Relaxed structures from a DFT study of a single Cu adatom at a B step (with a triangular microfacet), with In in every second site of its edge, of Cu(111)

They can include metastable forms and reference structures, such as a clean host or a free molecule. Learned potentials proposed many of the starting structures, and made any amorphous part.

A clean slab (Cu94In2), relaxed in r2SCAN+rVV10 with the first 48 atoms held:
96
Lattice="10.0709 0 0 0 11.8092 0 0 0 24.2" pbc="T T F"
Cu 0 4.294 2
Cu 2.518 4.294 2
Cu 5.035 4.294 2
Cu 7.553 4.294 2
Cu 1.259 6.441 2.38
Cu 3.777 6.441 2.38
Cu 6.294 6.441 2.38
Cu 8.812 6.441 2.38
Cu 0 8.588 2.759
Cu 2.518 8.588 2.759
Cu 5.035 8.588 2.759
Cu 7.553 8.588 2.759
Cu 1.259 10.736 3.139
Cu 3.777 10.736 3.139
Cu 6.294 10.736 3.139
Cu 8.812 10.736 3.139
Cu 0 1.074 3.518
Cu 2.518 1.074 3.518
Cu 5.035 1.074 3.518
Cu 7.553 1.074 3.518
Cu 1.259 3.221 3.898
Cu 3.777 3.221 3.898
Cu 6.294 3.221 3.898
Cu 8.812 3.221 3.898
Cu 0 5.368 4.277
Cu 2.518 5.368 4.277
Cu 5.035 5.368 4.277
Cu 7.553 5.368 4.277
Cu 1.259 7.515 4.657
Cu 3.777 7.515 4.657
Cu 6.294 7.515 4.657
Cu 8.812 7.515 4.657
Cu 0 9.662 5.037
Cu 2.518 9.662 5.037
Cu 5.035 9.662 5.037
Cu 7.553 9.662 5.037
Cu 1.259 0 5.416
Cu 3.777 0 5.416
Cu 6.294 0 5.416
Cu 8.812 0 5.416
Cu 0 2.147 5.796
Cu 2.518 2.147 5.796
Cu 5.035 2.147 5.796
Cu 7.553 2.147 5.796
Cu 1.259 4.294 6.175
Cu 3.777 4.294 6.175
Cu 6.294 4.294 6.175
Cu 8.812 4.294 6.175
Cu 0 6.449 6.547
Cu 2.518 6.449 6.547
Cu 5.035 6.449 6.547
Cu 7.554 6.449 6.547
Cu 1.259 8.585 6.921
Cu 3.777 8.582 6.928
Cu 6.294 8.585 6.921
Cu 8.812 8.582 6.928
Cu 0 10.721 7.304
Cu 2.518 10.721 7.304
Cu 5.035 10.721 7.304
Cu 7.553 10.721 7.304
Cu 1.259 1.063 7.675
Cu 3.777 1.061 7.673
Cu 6.294 1.063 7.675
Cu 8.812 1.061 7.673
Cu 2.52 3.216 8.058
Cu 5.033 3.216 8.058
Cu 7.556 3.216 8.058
Cu 10.068 3.216 8.058
Cu 1.259 5.372 8.407
Cu 3.777 5.383 8.423
Cu 6.294 5.372 8.407
Cu 8.812 5.383 8.423
Cu 0.005 7.562 8.843
Cu 2.513 7.562 8.843
Cu 5.04 7.562 8.843
Cu 7.548 7.562 8.843
Cu 1.259 9.678 9.207
Cu 3.777 9.673 9.21
Cu 6.294 9.678 9.207
Cu 8.812 9.673 9.21
Cu 2.519 11.803 9.557
Cu 5.034 11.803 9.557
Cu 7.555 11.803 9.557
Cu 10.069 11.803 9.557
Cu 1.259 2.114 9.925
Cu 3.777 2.123 9.924
Cu 6.294 2.114 9.925
Cu 8.812 2.123 9.924
Cu 0.005 4.237 10.301
Cu 2.513 4.237 10.301
Cu 5.041 4.237 10.301
Cu 7.548 4.237 10.301
Cu 1.259 6.361 10.617
Cu 6.294 6.361 10.617
In 3.777 6.562 11.07
In 8.812 6.562 11.07

A clean slab (Cu94In2), relaxed in PBEsol with the first 48 atoms held:
96
Lattice="10.08 0 0 0 11.8198 0 0 0 24.2218" pbc="T T F"
Cu 0 4.298 2.002
Cu 2.52 4.298 2.002
Cu 5.04 4.298 2.002
Cu 7.56 4.298 2.002
Cu 1.26 6.447 2.382
Cu 3.78 6.447 2.382
Cu 6.3 6.447 2.382
Cu 8.82 6.447 2.382
Cu 0 8.596 2.762
Cu 2.52 8.596 2.762
Cu 5.04 8.596 2.762
Cu 7.56 8.596 2.762
Cu 1.26 10.745 3.142
Cu 3.78 10.745 3.142
Cu 6.3 10.745 3.142
Cu 8.82 10.745 3.142
Cu 0 1.075 3.521
Cu 2.52 1.075 3.521
Cu 5.04 1.075 3.521
Cu 7.56 1.075 3.521
Cu 1.26 3.224 3.901
Cu 3.78 3.224 3.901
Cu 6.3 3.224 3.901
Cu 8.82 3.224 3.901
Cu 0 5.373 4.281
Cu 2.52 5.373 4.281
Cu 5.04 5.373 4.281
Cu 7.56 5.373 4.281
Cu 1.26 7.522 4.661
Cu 3.78 7.522 4.661
Cu 6.3 7.522 4.661
Cu 8.82 7.522 4.661
Cu 0 9.671 5.041
Cu 2.52 9.671 5.041
Cu 5.04 9.671 5.041
Cu 7.56 9.671 5.041
Cu 1.26 0 5.421
Cu 3.78 0 5.421
Cu 6.3 0 5.421
Cu 8.82 0 5.421
Cu 0 2.149 5.801
Cu 2.52 2.149 5.801
Cu 5.04 2.149 5.801
Cu 7.56 2.149 5.801
Cu 1.26 4.298 6.181
Cu 3.78 4.298 6.181
Cu 6.3 4.298 6.181
Cu 8.82 4.298 6.181
Cu -0.001 6.456 6.553
Cu 2.52 6.456 6.553
Cu 5.04 6.456 6.553
Cu 7.56 6.456 6.553
Cu 1.26 8.593 6.927
Cu 3.78 8.589 6.935
Cu 6.3 8.593 6.927
Cu 8.82 8.589 6.935
Cu 0 10.732 7.308
Cu 2.52 10.732 7.308
Cu 5.04 10.732 7.308
Cu 7.56 10.732 7.308
Cu 1.26 1.065 7.68
Cu 3.78 1.062 7.678
Cu 6.3 1.065 7.68
Cu 8.82 1.062 7.678
Cu 2.522 3.219 8.063
Cu 5.037 3.219 8.063
Cu 7.562 3.219 8.063
Cu 10.077 3.219 8.063
Cu 1.26 5.377 8.413
Cu 3.78 5.387 8.429
Cu 6.3 5.377 8.413
Cu 8.82 5.387 8.429
Cu 0.005 7.57 8.853
Cu 2.515 7.57 8.853
Cu 5.045 7.57 8.853
Cu 7.555 7.57 8.853
Cu 1.26 9.69 9.211
Cu 3.78 9.685 9.214
Cu 6.3 9.69 9.211
Cu 8.82 9.685 9.214
Cu 2.522 11.815 9.562
Cu 5.038 11.815 9.562
Cu 7.562 11.815 9.562
Cu 10.078 11.815 9.562
Cu 1.26 2.115 9.93
Cu 3.78 2.124 9.93
Cu 6.3 2.115 9.93
Cu 8.82 2.124 9.93
Cu 0.006 4.237 10.307
Cu 2.514 4.237 10.307
Cu 5.046 4.237 10.307
Cu 7.554 4.237 10.307
Cu 1.26 6.359 10.625
Cu 6.3 6.359 10.625
In 3.78 6.556 11.067
In 8.82 6.556 11.067

A clean slab (Cu94In2), relaxed in RPBE with the first 48 atoms held:
96
Lattice="10.3891 0 0 0 12.1823 0 0 0 24.9647" pbc="T T F"
Cu 0 4.43 2.063
Cu 2.597 4.43 2.063
Cu 5.194 4.43 2.063
Cu 7.792 4.43 2.063
Cu 1.299 6.645 2.455
Cu 3.896 6.645 2.455
Cu 6.493 6.645 2.455
Cu 9.091 6.645 2.455
Cu 0 8.86 2.846
Cu 2.597 8.86 2.846
Cu 5.194 8.86 2.846
Cu 7.792 8.86 2.846
Cu 1.299 11.075 3.238
Cu 3.896 11.075 3.238
Cu 6.493 11.075 3.238
Cu 9.091 11.075 3.238
Cu 0 1.107 3.629
Cu 2.597 1.107 3.629
Cu 5.194 1.107 3.629
Cu 7.792 1.107 3.629
Cu 1.299 3.322 4.021
Cu 3.896 3.322 4.021
Cu 6.493 3.322 4.021
Cu 9.091 3.322 4.021
Cu 0 5.537 4.413
Cu 2.597 5.537 4.413
Cu 5.194 5.537 4.413
Cu 7.792 5.537 4.413
Cu 1.299 7.752 4.804
Cu 3.896 7.752 4.804
Cu 6.493 7.752 4.804
Cu 9.091 7.752 4.804
Cu 0 9.967 5.196
Cu 2.597 9.967 5.196
Cu 5.194 9.967 5.196
Cu 7.792 9.967 5.196
Cu 1.299 0 5.587
Cu 3.896 0 5.587
Cu 6.493 0 5.587
Cu 9.091 0 5.587
Cu 0 2.215 5.979
Cu 2.597 2.215 5.979
Cu 5.194 2.215 5.979
Cu 7.792 2.215 5.979
Cu 1.299 4.43 6.37
Cu 3.896 4.43 6.37
Cu 6.493 4.43 6.37
Cu 9.091 4.43 6.37
Cu 0 6.652 6.751
Cu 2.597 6.652 6.751
Cu 5.194 6.652 6.751
Cu 7.792 6.652 6.751
Cu 3.896 8.849 7.145
Cu 9.091 8.849 7.145
Cu 1.299 8.854 7.136
Cu 6.493 8.854 7.136
Cu 0 11.062 7.526
Cu 2.597 11.062 7.526
Cu 5.195 11.062 7.526
Cu 7.792 11.062 7.526
Cu 1.299 1.099 7.912
Cu 3.896 1.097 7.91
Cu 6.493 1.099 7.912
Cu 9.091 1.097 7.91
Cu 2.6 3.32 8.307
Cu 5.192 3.32 8.307
Cu 7.794 3.32 8.307
Cu 10.387 3.32 8.307
Cu 1.299 5.546 8.672
Cu 6.493 5.546 8.672
Cu 3.896 5.555 8.686
Cu 9.091 5.555 8.686
Cu 0.005 7.799 9.125
Cu 2.592 7.799 9.125
Cu 5.199 7.799 9.125
Cu 7.787 7.799 9.125
Cu 1.299 9.988 9.482
Cu 3.896 9.982 9.485
Cu 6.493 9.988 9.482
Cu 9.091 9.982 9.485
Cu 2.599 12.177 9.85
Cu 5.193 12.177 9.85
Cu 7.794 12.177 9.85
Cu 10.387 12.177 9.85
Cu 1.299 2.179 10.231
Cu 3.896 2.191 10.232
Cu 6.493 2.179 10.231
Cu 9.091 2.191 10.232
Cu 0.006 4.366 10.62
Cu 2.591 4.366 10.62
Cu 5.2 4.366 10.62
Cu 7.786 4.366 10.62
Cu 1.299 6.551 10.954
Cu 6.493 6.551 10.954
In 3.896 6.761 11.453
In 9.091 6.761 11.453
